Relaxed structures: amorphous Ta60Hf21Si19 oxide

A learned potential made each cell by melting and quenching, and DFT then relaxed it at 0 K.

A cell of the glass, with its volume free (Hf6O69Si6Ta18), relaxed in r2SCAN+rVV10:
99
Lattice="11.3753 0 0 0 11.3753 0 0 0 11.3753" pbc="T T T"
O 4.045 5.256 0.01
O 5.577 2.838 0.087
Si 2.412 0.759 0.418
O 7.818 4.7 0.563
O 6.219 6.498 0.607
O 3.852 0.029 0.731
Si 2.574 4.829 0.667
Ta 5.89 4.451 0.954
Ta 2.085 8.01 1.239
O 0.154 8.183 1.185
O 4.036 7.803 1.329
O 1.951 6.123 1.457
O 2.739 3.547 1.648
Ta 9.725 7.592 1.624
O 7.98 8.26 1.644
O 1.845 1.09 1.947
Hf 6 8.239 1.965
O 0.181 3.9 2.149
O 9.678 5.825 2.084
O 2.217 9.619 2.364
O 5.843 10.149 2.374
O 6.635 3.538 2.49
O 4.752 5.067 2.525
O 9.335 2.594 2.845
Ta 1.528 2.953 3.048
O 6.803 0.915 3.392
O 9.93 8.273 3.423
Ta 10.226 4.475 3.478
Ta 2.346 11.167 3.484
Ta 7.703 2.566 3.627
Si 5.759 11.086 3.666
O 4.148 0.128 3.811
O 5.589 7.822 3.852
O 2.579 3.98 4.2
O 1.508 1.397 4.3
Ta 4.435 4.625 4.309
O 10.76 6.018 4.4
O 8.542 4.383 4.475
O 0.039 3.341 4.565
O 4.944 2.759 4.779
O 1.377 10.338 4.84
O 3.666 6.351 4.938
O 6.201 5.077 4.962
Si 4.598 7.72 5.099
O 6.146 10.411 5.091
Ta 9.871 7.611 5.204
O 3.485 8.912 5.279
O 7.772 2.309 5.573
O 8.176 8.121 5.805
O 11.235 8.566 6.031
Ta 1.728 9.009 6.193
Hf 0.773 2.45 6.332
Ta 7.425 4.455 6.272
O 2.735 2 6.505
O 4.16 4.444 6.471
Ta 4.517 2.447 6.634
O 9.681 6.202 6.584
O 5.208 7.337 6.572
Si 6.386 10.878 6.639
O 7.916 0.04 6.843
O 10.537 1.369 6.847
O 5.35 0.743 6.892
O 2.064 7.238 6.876
O 0.388 4.297 7.017
O 9.106 3.726 7.142
Ta 8.727 1.719 7.203
Ta 3.526 6.112 7.294
O 6.335 3.283 7.376
O 7.265 5.852 7.412
Hf 7.148 7.894 7.616
O 6.202 9.659 7.66
O 1.726 10.031 7.7
Ta 10.376 5.161 7.891
O 2.608 4.868 8.367
O 1.114 2.381 8.501
O 8.916 8.155 8.534
O 4.238 2.702 8.712
O 8.083 1.994 8.93
O 11.078 6.627 8.907
O 4.086 6.943 8.859
Ta 2.418 3.249 9.399
O 9.124 4.971 9.419
Hf 6.187 2.63 9.499
Si 10.137 7.833 9.529
O 3.638 10.317 9.53
O 6.633 7.226 9.601
Hf 1.593 9.759 9.7
O 11.123 9.077 9.777
O 6.324 4.649 9.917
O 6.006 0.633 9.96
Ta 7.785 5.808 10.406
Hf 4.779 7.191 10.678
Ta 4.94 10.729 10.712
O 2.715 1.966 10.822
O 1.655 4.385 10.78
O 2.403 8.221 10.769
O 9.397 7.245 10.927
O 1.385 11.105 11.094
O 5.637 9.05 11.211

A cell of the glass, with its volume free (Hf6O69Si6Ta18), relaxed in r2SCAN+rVV10:
99
Lattice="11.1965 0 0 0 11.1965 0 0 0 11.1965" pbc="T T T"
O 3.116 2.494 0.043
O 0.071 4.842 0.156
O 7.422 8.635 0.169
O 0.499 9.793 0.174
O 3.354 5.23 0.366
O 4.31 8.04 0.409
O 8.151 1.354 0.45
O 4.836 0.665 0.673
Hf 7.757 10.647 0.864
Ta 9.549 4.22 1.084
Hf 2.869 6.871 1.426
O 7.701 4.084 1.651
O 9.561 10.61 1.737
O 10.229 2.696 1.904
Ta 0.173 9.662 1.954
O 9.556 5.846 2.074
O 1.886 8.744 2.325
O 6.631 10.993 2.357
O 1.462 5.929 2.466
Ta 4.975 0.773 2.634
O 5.467 2.643 2.563
O 10.483 8.181 2.691
O 0.612 0.112 2.815
O 4.142 10.207 2.855
O 4.057 7.315 3.049
Hf 9.866 1.07 3.116
O 3.101 1.424 3.196
Ta 7.065 3.387 3.281
Si 9.746 6.868 3.297
O 8.105 1.906 3.57
Ta 3.132 9.086 3.906
O 8.409 7.517 3.983
O 8.114 4.695 4.286
Ta 1.538 5.538 4.285
Ta 1.725 1.076 4.373
O 1.28 3.666 4.384
O 3.454 5.13 4.403
O 10.687 6.164 4.423
O 9.431 10.649 4.399
O 5.509 0.833 4.562
O 11.051 1.723 4.609
O 2.251 7.344 4.841
O 2.15 10.469 4.753
Ta 4.28 6.718 5.027
O 6.169 3.523 5.13
O 6.192 6.719 5.201
O 4.358 8.66 5.285
Si 7.635 7.43 5.406
Ta 9.757 9.841 6.007
Ta 6.028 1.626 6.146
O 2.157 1.716 6.109
Hf 0.376 3.254 6.191
Ta 7.778 4.207 6.166
O 10.482 8.083 6.215
O 7.745 8.87 6.189
O 0.888 5.435 6.274
O 8.417 6.33 6.341
O 9.778 4.29 6.416
O 7.832 2.329 6.486
O 0.13 10.715 6.462
Ta 10.395 6.235 6.646
O 4.527 2.438 6.904
O 3.833 6.203 6.865
O 6.235 0.085 7.174
O 10.592 1.917 7.298
O 9.098 10.674 7.603
O 1.578 3.548 7.752
O 6.923 4.696 7.789
Ta 2.924 2.286 7.969
Hf 7.253 9.861 8.132
Ta 11.014 0.42 8.229
O 10.354 6.222 8.525
O 1.569 1.049 8.637
Ta 3.366 6.105 8.632
O 0.714 9.699 8.816
O 8.347 8.316 8.923
O 1.569 5.813 9.062
O 3.027 7.98 9.073
O 5.648 9.033 9.135
O 4.13 1.358 9.231
O 3.578 4.084 9.16
O 7.508 2.397 9.256
O 5.07 6.237 9.511
O 9.885 0.949 9.698
Hf 7.048 4.289 9.746
O 7.57 10.949 9.875
Si 8.306 1.255 10.024
Ta 1.92 9.266 10.072
Ta 0.152 6.265 10.232
O 7.329 6.417 10.443
Si 8.419 7.661 10.37
Ta 5.702 7.77 10.443
O 8.907 4.242 10.516
O 2.859 10.805 10.635
Si 3.728 1.019 10.755
Si 3.897 3.883 10.811
O 5.506 3.804 10.886
O 9.895 7.403 10.916
O 1.462 7.486 11.079

A cell of the glass, with its volume free (Hf7O69Si5Ta18), relaxed in r2SCAN+rVV10:
99
Lattice="11.2683 0 0 0 11.2683 0 0 0 11.2683" pbc="T T T"
Ta 1.756 6.532 0.02
Ta 4.268 3.421 0.135
O 3.632 7.123 0.419
Ta 8.153 7.853 0.47
O 0.645 5.232 0.729
O 0.349 0.293 0.839
O 4.475 1.718 0.861
O 2.629 3.687 0.93
Ta 3.335 8.942 0.884
O 5.372 4.579 1.032
Ta 5.772 0.337 1.129
O 7.23 6.635 1.416
O 1.622 7.784 1.53
O 5.097 9.876 1.519
O 7.569 0.458 1.618
O 9.12 8.889 1.713
O 10.432 3.505 1.865
O 2.879 10.799 1.904
Ta 1.078 3.99 2.191
Ta 1.281 0.222 2.513
O 1.371 2.109 2.603
Hf 6.336 5.193 2.671
O 2.225 5.37 2.968
O 3.47 8.566 3.007
O 5.473 0.636 3.09
O 8.177 4.691 3.172
O 11.15 7.28 3.172
O 0.188 10.084 3.166
Ta 10.018 8.708 3.445
Ta 9.59 3.564 3.537
Hf 1.874 7.219 3.529
Hf 7.638 0.269 3.616
O 8.975 1.836 3.676
O 5.683 6.694 3.703
Hf 4.345 10.338 3.707
O 6.368 9.625 3.758
O 5.654 3.666 3.911
O 0.148 4.16 3.966
O 8.375 7.76 3.997
O 2.519 0.18 4.269
O 9.1 10.358 4.354
Ta 6.639 7.981 4.708
O 6.886 1.209 5.229
O 1.441 2.471 5.279
Si 2.533 1.331 5.445
O 4.004 1.993 5.383
O 0.973 6.09 5.371
O 2.291 8.398 5.418
O 10.622 8.477 5.381
Ta 5.729 2.743 5.515
O 9.685 4.026 5.714
O 4.991 10.694 5.703
O 4.932 8.12 5.859
Hf 0.604 4.062 6.047
O 7.115 3.933 6.1
O 7.175 6.654 6.106
O 7.462 9.358 6.105
Hf 9.508 9.933 6.391
O 10.704 0.247 6.496
Hf 0.686 7.557 6.589
Si 3.511 8.305 6.55
O 2.317 0.604 6.845
Si 8.521 3.847 6.858
Ta 6.458 10.833 6.89
O 2.224 4.483 7.177
O 4.781 3.639 7.309
O 2.961 6.985 7.376
O 6.048 1.416 7.454
O 8.375 11.2 7.538
O 11.218 2.818 7.582
O 3.25 9.529 7.591
O 8.589 2.483 7.684
O 10.727 8.953 7.822
Ta 10.11 1.359 7.891
Ta 7.192 6.408 7.878
O 10.945 6.382 7.892
O 8.421 5.007 8.021
Si 2.728 10.976 8.098
Ta 3.545 5.227 8.211
O 5.404 6.058 8.426
O 8.322 7.78 8.44
O 5.911 9.793 8.371
Ta 4.863 2.224 8.677
O 3.815 0.633 8.915
O 1.398 10.794 8.961
Ta 10.223 7.623 9.169
O 3.583 3.533 9.521
O 10.46 0.719 9.612
O 2.694 5.744 9.776
Si 5.755 9.704 9.987
O 0.638 7.39 10.091
O 5.838 2.689 10.151
O 4.274 9.304 10.436
O 10.179 9.282 10.386
Ta 0.278 10.57 10.489
O 6.878 8.689 10.63
O 6.113 11.18 10.558
O 9.228 6.775 10.671
O 1.808 9.59 11.172
